Relaxed structures: P6/mmm AlB2(10-12) on I41/amd YVO4(100)

5 cells of AlB2(10-12) on 2 of YVO4(100), with [10-1-1] along [001]; the film is strained by +2.7% and −4.9% in the plane and −0.6% along its normal. The learned potential PET-MAD placed the film on the substrate, for up to three pairs of terminations. DFT then relaxed up to 6 Å on each side of the interface, with the rest of the substrate held and the rest of the film rigid, and the same atoms of each slab alone.

The interface (40 Al, 80 B, 96 O, 24 V and 24 Y atoms), relaxed in r2SCAN+rVV10:
264
Lattice="6.2837 0 0 0 14.2078 0 0 0 46.08" pbc="T T F"
O 5.881 0.001 7.068
O 5.119 3.547 7.067
O 5.881 7.105 7.068
O 5.119 10.651 7.067
O 3.581 1.297 8.202
O 1.136 2.249 8.201
O 1.136 4.851 8.196
O 3.584 5.801 8.199
O 3.581 8.401 8.202
O 1.136 9.353 8.201
O 1.136 11.954 8.196
O 3.584 12.904 8.199
V 6.276 3.55 8.253
V 4.726 7.101 8.256
V 6.276 10.654 8.253
V 4.726 14.205 8.256
Y 3.182 3.549 8.393
Y 1.534 7.101 8.392
Y 3.182 10.652 8.393
Y 1.534 14.205 8.392
O 5.217 3.552 9.631
O 5.785 7.098 9.633
O 5.217 10.656 9.631
O 5.785 14.202 9.633
O 2.678 3.553 10.569
O 2.038 7.1 10.57
O 2.678 10.656 10.569
O 2.038 14.204 10.57
V 3.14 0 11.881
Y 6.272 -0.001 11.857
O 4.229 1.308 11.884
O 0.488 2.243 11.884
V 1.575 3.552 11.88
Y 4.727 3.552 11.855
O 0.484 4.859 11.885
O 4.228 5.795 11.889
V 3.14 7.104 11.881
Y 6.272 7.103 11.857
O 4.229 8.412 11.884
O 0.488 9.347 11.884
V 1.575 10.656 11.88
Y 4.727 10.656 11.855
O 0.484 11.963 11.885
O 4.228 12.899 11.889
O 2.048 0 13.186
O 2.665 3.552 13.186
O 2.048 7.104 13.186
O 2.665 10.656 13.186
O 5.807 0 14.111
O 5.189 3.552 14.111
O 5.807 7.104 14.111
O 5.189 10.656 14.111
Y 1.571 0 15.424
V 4.713 0 15.424
O 3.619 1.313 15.424
O 1.094 2.239 15.424
V 0 3.552 15.424
Y 3.142 3.552 15.424
O 1.094 4.865 15.424
O 3.619 5.79 15.424
Y 1.571 7.104 15.424
V 4.713 7.104 15.424
O 3.619 8.417 15.424
O 1.094 9.342 15.424
V 0 10.656 15.424
Y 3.142 10.656 15.424
O 1.094 11.969 15.424
O 3.619 12.894 15.424
O 5.807 0 16.738
O 5.189 3.552 16.738
O 5.807 7.104 16.738
O 5.189 10.656 16.738
O 2.048 0 17.663
O 2.665 3.552 17.663
O 2.048 7.104 17.663
O 2.665 10.656 17.663
Y 0 0 18.976
V 3.142 0 18.976
O 4.236 1.313 18.976
O 0.477 2.239 18.976
V 1.571 3.552 18.976
Y 4.713 3.552 18.976
O 0.477 4.865 18.976
O 4.236 5.79 18.976
Y 0 7.104 18.976
V 3.142 7.104 18.976
O 4.236 8.417 18.976
O 0.477 9.342 18.976
V 1.571 10.656 18.976
Y 4.713 10.656 18.976
O 0.477 11.969 18.976
O 4.236 12.894 18.976
O 2.048 0 20.29
O 2.665 3.552 20.29
O 2.048 7.104 20.29
O 2.665 10.656 20.29
O 5.807 0 21.215
O 5.189 3.552 21.215
O 5.807 7.104 21.215
O 5.189 10.656 21.215
V 4.71 0.007 22.515
O 3.611 1.309 22.501
O 1.122 2.247 22.505
Y 3.163 3.543 22.512
V 0.031 3.551 22.5
O 1.127 4.859 22.537
O 1.125 9.32 22.473
V 0.034 10.632 22.498
Y 3.178 10.635 22.486
O 1.111 11.953 22.533
Y 1.565 14.203 22.484
O 3.636 5.782 22.577
Y 1.614 7.097 22.562
V 4.752 7.078 22.553
O 3.659 8.388 22.573
O 3.636 12.887 22.562
O 5.814 0.086 23.82
O 5.242 3.523 23.841
O 5.261 10.585 23.838
O 5.871 7.013 23.861
O 2.02 0.087 24.711
O 2.69 10.483 24.695
O 2.791 3.555 24.804
O 1.956 7.298 24.947
O 4.505 8.437 25.827
O 4.334 12.913 25.8
O 0.436 11.957 25.886
V 3.206 14.178 25.928
Y 4.826 3.515 26
V 1.577 10.685 25.969
Y 4.718 10.696 26.008
Y 0.033 14.176 25.99
V 1.619 3.576 26.055
O 0.449 4.846 26.055
Y 0.01 7.071 26.094
V 3.209 7.353 26.123
O 4.245 1.322 26.176
O 0.536 2.223 26.19
O 4.283 5.814 26.569
O 0.464 9.428 26.705
O 2.748 11.03 27.227
O 2.136 13.874 27.299
O 2.789 3.765 27.511
O 2.202 6.686 27.76
Al 3.448 5.412 28.15
Al 0.213 9.522 28.585
Al 2.686 8.132 28.867
Al 2.771 2.541 28.954
Al 2.72 10.838 28.992
Al 2.766 14.038 28.963
Al 0.318 1.27 29.051
B 5.023 10.988 29.227
B 5.081 13.914 29.234
B 5.006 8.153 29.316
B 5.017 2.568 29.42
B 5.131 5.348 29.52
B 4.338 12.459 29.599
B 4.338 1.109 29.807
B 4.317 6.758 29.843
B 4.334 9.584 29.812
B 4.308 3.957 29.874
Al 0.319 12.382 30.05
Al 0.342 3.914 30.158
Al 0.323 6.809 30.158
B 2.804 12.456 30.57
B 2.742 3.949 30.673
B 2.781 6.763 30.712
B 2.855 1.085 30.817
B 2.85 9.595 30.809
B 1.995 5.359 31.14
B 2.019 8.187 31.14
B 2.056 11.029 31.129
B 2.017 13.873 31.087
B 2.045 2.497 31.175
Al 4.531 11.001 31.514
Al 4.538 13.884 31.517
Al 4.486 2.464 31.605
Al 4.368 5.357 31.601
Al 4.502 8.232 31.568
B 0.539 2.495 32.047
B 0.532 8.191 32.044
B 0.548 11.033 32.02
B 0.541 13.867 32.023
B 0.543 5.35 32.092
B 6.083 1.077 32.518
B 6.077 3.924 32.528
B 6.069 6.769 32.532
B 6.08 9.617 32.51
B 6.074 12.45 32.498
Al 2.153 1.065 32.926
Al 2.161 3.922 32.93
Al 2.163 6.776 32.93
Al 2.145 9.624 32.916
Al 2.174 12.45 32.896
B 4.594 1.079 33.442
B 4.572 3.924 33.402
B 4.569 6.769 33.405
B 4.596 9.614 33.441
B 4.565 12.448 33.379
B 3.818 2.504 33.867
B 3.818 5.346 33.867
B 3.818 8.187 33.867
B 3.818 11.029 33.867
B 3.818 13.87 33.867
Al 6.221 2.506 34.324
Al 6.221 5.348 34.324
Al 6.221 8.189 34.324
Al 6.221 11.031 34.324
Al 6.221 13.873 34.324
B 2.342 2.504 34.766
B 2.342 5.345 34.766
B 2.342 8.187 34.766
B 2.342 11.028 34.766
B 2.342 13.87 34.766
B 1.586 1.083 35.254
B 1.586 3.925 35.254
B 1.586 6.767 35.254
B 1.586 9.608 35.254
B 1.586 12.45 35.254
Al 3.995 1.085 35.698
Al 3.995 3.927 35.698
Al 3.995 6.768 35.698
Al 3.995 9.61 35.698
Al 3.995 12.451 35.698
B 0.074 1.083 36.096
B 0.074 3.925 36.096
B 0.074 6.766 36.096
B 0.074 9.608 36.096
B 0.074 12.45 36.096
B 5.59 2.504 36.528
B 5.59 5.346 36.528
B 5.59 8.187 36.528
B 5.59 11.029 36.528
B 5.59 13.87 36.528
Al 1.874 2.505 37.059
Al 1.874 5.347 37.059
Al 1.874 8.188 37.059
Al 1.874 11.03 37.059
Al 1.874 13.871 37.059
B 4.165 2.504 37.517
B 4.165 5.345 37.517
B 4.165 8.187 37.517
B 4.165 11.028 37.517
B 4.165 13.87 37.517
B 3.457 1.085 38.032
B 3.457 3.927 38.032
B 3.457 6.768 38.032
B 3.457 9.61 38.032
B 3.457 12.451 38.032
Al 5.87 1.088 38.422
Al 5.87 3.929 38.422
Al 5.87 6.771 38.422
Al 5.87 9.612 38.422
Al 5.87 12.454 38.422
B 1.903 1.083 38.858
B 1.903 3.925 38.858
B 1.903 6.766 38.858
B 1.903 9.608 38.858
B 1.903 12.449 38.858
B 1.096 2.505 39.109
B 1.096 5.346 39.109
B 1.096 8.188 39.109
B 1.096 11.029 39.109
B 1.096 13.871 39.109

The strained slab of P6/mmm AlB2(10-12) alone (40 Al and 80 B atoms), relaxed in r2SCAN+rVV10:
120
Lattice="6.2837 0 0 0 14.2078 0 0 0 24" pbc="T T F"
Al 0.197 1.068 6.879
Al 0.196 3.908 6.87
Al 0.196 6.751 6.87
Al 0.197 9.592 6.879
Al 0.194 12.434 6.869
Al 2.615 2.497 7.111
Al 2.618 5.329 7.109
Al 2.615 8.162 7.111
Al 2.61 11.008 7.113
Al 2.611 13.86 7.112
B 4.956 2.488 7.262
B 4.957 5.33 7.263
B 4.955 8.171 7.261
B 4.954 11.014 7.261
B 4.955 13.854 7.261
B 4.353 1.067 7.806
B 4.357 3.909 7.811
B 4.357 6.75 7.811
B 4.353 9.592 7.805
B 4.351 12.434 7.805
B 2.974 1.068 8.885
B 2.975 3.909 8.887
B 2.976 6.75 8.887
B 2.974 9.591 8.885
B 2.972 12.433 8.883
B 2.175 2.488 9.268
B 2.175 5.33 9.267
B 2.175 8.171 9.268
B 2.175 11.012 9.269
B 2.175 13.854 9.269
Al 4.701 2.489 9.599
Al 4.701 5.33 9.6
Al 4.701 8.171 9.599
Al 4.7 11.013 9.599
Al 4.7 13.854 9.599
B 0.664 2.489 10.14
B 0.664 5.33 10.14
B 0.664 8.171 10.14
B 0.664 11.013 10.141
B 0.664 13.855 10.141
B 6.204 1.068 10.604
B 6.205 3.909 10.605
B 6.205 6.75 10.605
B 6.204 9.592 10.604
B 6.204 12.434 10.604
Al 2.259 1.067 10.988
Al 2.259 3.909 10.988
Al 2.259 6.75 10.988
Al 2.259 9.592 10.988
Al 2.259 12.433 10.988
B 4.698 1.067 11.507
B 4.698 3.909 11.507
B 4.698 6.75 11.507
B 4.698 9.592 11.507
B 4.697 12.433 11.506
B 3.929 2.488 11.94
B 3.929 5.329 11.94
B 3.929 8.171 11.94
B 3.929 11.012 11.94
B 3.929 13.854 11.94
Al 0.048 2.49 12.398
Al 0.048 5.331 12.398
Al 0.048 8.173 12.398
Al 0.048 11.014 12.398
Al 0.048 13.856 12.398
B 2.453 2.487 12.839
B 2.453 5.329 12.839
B 2.453 8.17 12.839
B 2.453 11.012 12.839
B 2.453 13.853 12.839
B 1.697 1.067 13.328
B 1.697 3.908 13.328
B 1.697 6.75 13.328
B 1.697 9.591 13.328
B 1.697 12.433 13.328
Al 4.106 1.069 13.772
Al 4.106 3.91 13.772
Al 4.106 6.752 13.772
Al 4.106 9.593 13.772
Al 4.106 12.435 13.772
B 0.185 1.067 14.169
B 0.185 3.908 14.169
B 0.185 6.75 14.169
B 0.185 9.591 14.169
B 0.185 12.433 14.169
B 5.701 2.488 14.602
B 5.701 5.329 14.602
B 5.701 8.171 14.602
B 5.701 11.012 14.602
B 5.701 13.854 14.602
Al 1.985 2.489 15.133
Al 1.985 5.33 15.133
Al 1.985 8.172 15.133
Al 1.985 11.013 15.133
Al 1.985 13.855 15.133
B 4.276 2.487 15.591
B 4.276 5.329 15.591
B 4.276 8.17 15.591
B 4.276 11.012 15.591
B 4.276 13.853 15.591
B 3.568 1.068 16.106
B 3.568 3.91 16.106
B 3.568 6.751 16.106
B 3.568 9.593 16.106
B 3.568 12.434 16.106
Al 5.981 1.071 16.496
Al 5.981 3.913 16.496
Al 5.981 6.754 16.496
Al 5.981 9.596 16.496
Al 5.981 12.437 16.496
B 2.014 1.066 16.932
B 2.014 3.908 16.932
B 2.014 6.75 16.932
B 2.014 9.591 16.932
B 2.014 12.433 16.932
B 1.207 2.488 17.183
B 1.207 5.33 17.183
B 1.207 8.171 17.183
B 1.207 11.013 17.183
B 1.207 13.854 17.183

The interface (40 Al, 80 B, 96 O, 24 V and 24 Y atoms), relaxed in r2SCAN+rVV10:
264
Lattice="6.2837 0 0 0 14.2078 0 0 0 46.08" pbc="T T F"
O 5.881 0.001 7.009
O 5.119 3.547 7.008
O 5.881 7.105 7.009
O 5.119 10.651 7.008
O 3.581 1.297 8.142
O 1.136 2.249 8.141
O 1.136 4.851 8.136
O 3.584 5.801 8.14
O 3.581 8.401 8.142
O 1.136 9.353 8.141
O 1.136 11.954 8.136
O 3.584 12.904 8.14
V 6.276 3.55 8.194
V 4.726 7.101 8.196
V 6.276 10.654 8.194
V 4.726 14.205 8.196
Y 3.182 3.549 8.333
Y 1.534 7.101 8.332
Y 3.182 10.652 8.333
Y 1.534 14.205 8.332
O 5.217 3.552 9.572
O 5.785 7.098 9.573
O 5.217 10.656 9.572
O 5.785 14.202 9.573
O 2.678 3.553 10.509
O 2.038 7.1 10.511
O 2.678 10.656 10.509
O 2.038 14.204 10.511
V 3.14 0 11.821
Y 6.272 -0.001 11.798
O 4.229 1.308 11.824
O 0.488 2.243 11.825
V 1.575 3.552 11.82
Y 4.727 3.552 11.796
O 0.484 4.859 11.826
O 4.228 5.795 11.829
V 3.14 7.104 11.821
Y 6.272 7.103 11.798
O 4.229 8.412 11.824
O 0.488 9.347 11.825
V 1.575 10.656 11.82
Y 4.727 10.656 11.796
O 0.484 11.963 11.826
O 4.228 12.899 11.829
O 2.048 0 13.126
O 2.665 3.552 13.126
O 2.048 7.104 13.126
O 2.665 10.656 13.126
O 5.807 0 14.051
O 5.189 3.552 14.051
O 5.807 7.104 14.051
O 5.189 10.656 14.051
Y 1.571 0 15.365
V 4.713 0 15.365
O 3.619 1.313 15.365
O 1.094 2.239 15.365
V 0 3.552 15.365
Y 3.142 3.552 15.365
O 1.094 4.865 15.365
O 3.619 5.79 15.365
Y 1.571 7.104 15.365
V 4.713 7.104 15.365
O 3.619 8.417 15.365
O 1.094 9.342 15.365
V 0 10.656 15.365
Y 3.142 10.656 15.365
O 1.094 11.969 15.365
O 3.619 12.894 15.365
O 5.807 0 16.678
O 5.189 3.552 16.678
O 5.807 7.104 16.678
O 5.189 10.656 16.678
O 2.048 0 17.603
O 2.665 3.552 17.603
O 2.048 7.104 17.603
O 2.665 10.656 17.603
Y 0 0 18.917
V 3.142 0 18.917
O 4.236 1.313 18.917
O 0.477 2.239 18.917
V 1.571 3.552 18.917
Y 4.713 3.552 18.917
O 0.477 4.865 18.917
O 4.236 5.79 18.917
Y 0 7.104 18.917
V 3.142 7.104 18.917
O 4.236 8.417 18.917
O 0.477 9.342 18.917
V 1.571 10.656 18.917
Y 4.713 10.656 18.917
O 0.477 11.969 18.917
O 4.236 12.894 18.917
O 2.048 0 20.23
O 2.665 3.552 20.23
O 2.048 7.104 20.23
O 2.665 10.656 20.23
O 5.807 0 21.155
O 5.189 3.552 21.155
O 5.807 7.104 21.155
O 5.189 10.656 21.155
O 3.62 5.785 22.442
Y 3.176 10.651 22.433
Y 1.569 -0.001 22.455
V 4.718 0.002 22.467
O 3.625 1.313 22.47
O 1.085 2.243 22.49
Y 3.146 3.55 22.457
V 6.275 3.554 22.479
O 1.094 4.855 22.468
Y 1.574 7.094 22.46
V 4.719 7.087 22.467
O 3.635 8.402 22.484
O 1.104 9.336 22.47
V 0.016 10.651 22.459
O 1.109 11.96 22.467
O 3.63 12.899 22.463
O 5.197 3.578 23.804
O 5.812 7.044 23.78
O 5.226 10.654 23.776
O 5.813 14.205 23.776
O 2.729 3.58 24.707
O 2.055 7.034 24.697
O 2.78 10.633 24.654
O 2.058 14.204 24.681
O 0.43 2.219 25.803
O 0.481 9.336 25.828
V 1.565 10.643 25.833
O 0.479 11.944 25.825
V 1.54 3.493 25.915
O 4.309 8.406 25.851
O 4.295 12.849 25.907
V 3.194 14.142 25.948
O 4.265 1.256 26
O 0.511 4.854 26.003
Y 0.011 7.089 26.004
V 3.179 7.146 25.973
Y 4.753 10.637 26.042
Y 0.011 14.172 26.01
Y 4.709 3.512 26.092
O 4.197 5.777 26.121
O 2.568 3.145 27.288
O 2.087 7.474 27.266
O 2.544 10.706 27.27
O 2.101 14.008 27.272
B 6.245 1.05 28.73
B 6.117 3.826 28.747
B 6.229 9.465 28.718
B 0.004 12.327 28.727
Al 1.62 2.549 28.787
B 6.12 6.613 28.776
Al 1.528 7.972 28.934
Al 1.644 10.864 28.879
B 5.346 2.405 29.008
B 5.285 5.223 29.031
B 5.383 8.062 28.976
B 5.459 10.908 28.98
Al 1.583 13.81 29.004
B 5.514 13.777 28.97
Al 1.328 5.221 29.379
B 3.774 2.385 29.845
B 3.732 5.222 29.84
B 3.78 8.079 29.816
B 3.838 10.914 29.834
B 3.854 13.763 29.826
B 3.041 0.954 30.275
B 2.999 3.798 30.314
B 3.013 6.662 30.294
B 3.043 9.503 30.271
B 3.079 12.34 30.26
Al 5.393 0.974 30.693
Al 5.309 3.792 30.722
Al 5.297 6.663 30.717
Al 5.383 9.496 30.694
Al 5.404 12.337 30.689
B 1.551 0.957 31.243
B 1.553 9.498 31.248
B 1.572 12.338 31.243
B 1.537 3.796 31.277
B 1.548 6.664 31.268
B 0.79 2.376 31.709
B 0.792 5.232 31.704
B 0.794 8.081 31.7
B 0.816 10.919 31.699
B 0.816 13.749 31.712
Al 3.13 2.369 32.038
Al 3.142 8.086 32.035
Al 3.154 10.919 32.03
Al 3.161 13.751 32.037
Al 3.143 5.231 32.061
B 5.564 2.381 32.569
B 5.56 5.231 32.562
B 5.563 8.075 32.559
B 5.576 10.916 32.56
B 5.575 13.752 32.56
B 4.804 0.963 33.016
B 4.803 3.806 33.017
B 4.801 6.653 33.016
B 4.808 9.496 33.016
B 4.811 12.333 33.018
Al 0.931 0.969 33.467
Al 0.931 3.81 33.467
Al 0.931 6.652 33.467
Al 0.931 9.493 33.467
Al 0.931 12.335 33.467
B 3.333 0.966 33.922
B 3.333 3.807 33.922
B 3.333 6.649 33.922
B 3.333 9.49 33.922
B 3.333 12.332 33.922
B 2.579 2.387 34.4
B 2.579 5.228 34.4
B 2.579 8.07 34.4
B 2.579 10.912 34.4
B 2.579 13.753 34.4
Al 4.987 2.389 34.835
Al 4.987 5.231 34.835
Al 4.987 8.072 34.835
Al 4.987 10.914 34.835
Al 4.987 13.755 34.835
B 1.069 2.386 35.256
B 1.069 5.228 35.256
B 1.069 8.07 35.256
B 1.069 10.911 35.256
B 1.069 13.753 35.256
B 0.301 0.966 35.696
B 0.301 3.808 35.696
B 0.301 6.649 35.696
B 0.301 9.491 35.696
B 0.301 12.332 35.696
Al 2.789 0.968 36.179
Al 2.789 3.81 36.179
Al 2.789 6.651 36.179
Al 2.789 9.493 36.179
Al 2.789 12.334 36.179
B 5.162 0.965 36.687
B 5.162 3.807 36.687
B 5.162 6.648 36.687
B 5.162 9.49 36.687
B 5.162 12.331 36.687
B 4.446 2.387 37.197
B 4.446 5.229 37.197
B 4.446 8.07 37.197
B 4.446 10.912 37.197
B 4.446 13.753 37.197
Al 0.576 2.392 37.608
Al 0.576 5.233 37.608
Al 0.576 8.075 37.608
Al 0.576 10.916 37.608
Al 0.576 13.758 37.608
B 2.857 2.386 37.972
B 2.857 5.227 37.972
B 2.857 8.069 37.972
B 2.857 10.91 37.972
B 2.857 13.752 37.972
B 2.06 0.966 38.273
B 2.06 3.808 38.273
B 2.06 6.649 38.273
B 2.06 9.491 38.273
B 2.06 12.332 38.273
Al 4.194 0.973 39.117
Al 4.194 3.814 39.117
Al 4.194 6.656 39.117
Al 4.194 9.497 39.117
Al 4.194 12.339 39.117

The strained slab of P6/mmm AlB2(10-12) alone (40 Al and 80 B atoms), relaxed in r2SCAN+rVV10:
120
Lattice="6.2837 0 0 0 14.2078 0 0 0 24" pbc="T T F"
B 6.239 0.956 6.786
B 6.239 3.798 6.786
B 6.239 6.64 6.786
B 6.239 9.481 6.786
B 6.24 12.323 6.786
B 5.453 2.377 7.089
B 5.453 5.219 7.089
B 5.453 8.061 7.09
B 5.453 10.902 7.09
B 5.453 13.743 7.09
Al 1.485 2.377 7.283
Al 1.485 5.219 7.282
Al 1.486 8.06 7.282
Al 1.486 10.902 7.282
Al 1.486 13.743 7.282
B 3.844 2.378 7.911
B 3.844 5.219 7.911
B 3.844 8.06 7.911
B 3.843 10.902 7.912
B 3.843 13.744 7.912
B 3.1 0.957 8.394
B 3.099 3.798 8.394
B 3.099 6.639 8.394
B 3.1 9.481 8.394
B 3.1 12.323 8.394
Al 5.402 0.957 8.787
Al 5.401 3.798 8.787
Al 5.401 6.64 8.787
Al 5.402 9.481 8.787
Al 5.402 12.323 8.787
B 1.62 12.323 9.35
B 1.62 0.956 9.35
B 1.619 3.798 9.35
B 1.619 6.64 9.35
B 1.62 9.481 9.35
B 0.857 2.377 9.796
B 0.857 5.219 9.796
B 0.857 8.061 9.796
B 0.857 10.902 9.796
B 0.857 13.743 9.797
Al 3.218 2.377 10.151
Al 3.218 5.219 10.151
Al 3.218 8.06 10.151
Al 3.218 10.902 10.151
Al 3.218 13.743 10.151
B 5.631 2.377 10.661
B 5.631 5.219 10.661
B 5.631 8.06 10.661
B 5.631 10.902 10.661
B 5.631 13.743 10.661
B 4.862 0.956 11.112
B 4.862 3.798 11.112
B 4.862 6.639 11.112
B 4.862 9.481 11.112
B 4.862 12.322 11.112
Al 0.989 0.958 11.568
Al 0.989 3.799 11.568
Al 0.989 6.641 11.568
Al 0.989 9.482 11.568
Al 0.989 12.324 11.568
B 3.39 0.955 12.023
B 3.39 3.796 12.023
B 3.39 6.638 12.023
B 3.39 9.479 12.023
B 3.39 12.321 12.023
B 2.636 2.376 12.501
B 2.636 5.218 12.501
B 2.636 8.059 12.501
B 2.636 10.901 12.501
B 2.636 13.742 12.501
Al 5.045 2.378 12.936
Al 5.045 5.22 12.936
Al 5.045 8.061 12.936
Al 5.045 10.903 12.936
Al 5.045 13.745 12.936
B 1.126 2.376 13.357
B 1.126 5.217 13.357
B 1.126 8.059 13.357
B 1.126 10.9 13.357
B 1.126 13.742 13.357
B 0.359 0.955 13.797
B 0.359 3.797 13.797
B 0.359 6.638 13.797
B 0.359 9.48 13.797
B 0.359 12.322 13.797
Al 2.847 0.957 14.28
Al 2.847 3.799 14.28
Al 2.847 6.64 14.28
Al 2.847 9.482 14.28
Al 2.847 12.323 14.28
B 5.219 0.954 14.788
B 5.219 3.796 14.788
B 5.219 6.637 14.788
B 5.219 9.479 14.788
B 5.219 12.32 14.788
B 4.503 2.376 15.298
B 4.503 5.218 15.298
B 4.503 8.059 15.298
B 4.503 10.901 15.298
B 4.503 13.742 15.298
Al 0.634 2.381 15.709
Al 0.634 5.222 15.709
Al 0.634 8.064 15.709
Al 0.634 10.905 15.709
Al 0.634 13.747 15.709
B 2.914 2.375 16.073
B 2.914 5.216 16.073
B 2.914 8.058 16.073
B 2.914 10.899 16.073
B 2.914 13.741 16.073
B 2.118 0.955 16.374
B 2.118 3.797 16.374
B 2.118 6.638 16.374
B 2.118 9.48 16.374
B 2.118 12.322 16.374
Al 4.252 0.962 17.218
Al 4.252 3.803 17.218
Al 4.252 6.645 17.218
Al 4.252 9.486 17.218
Al 4.252 12.328 17.218
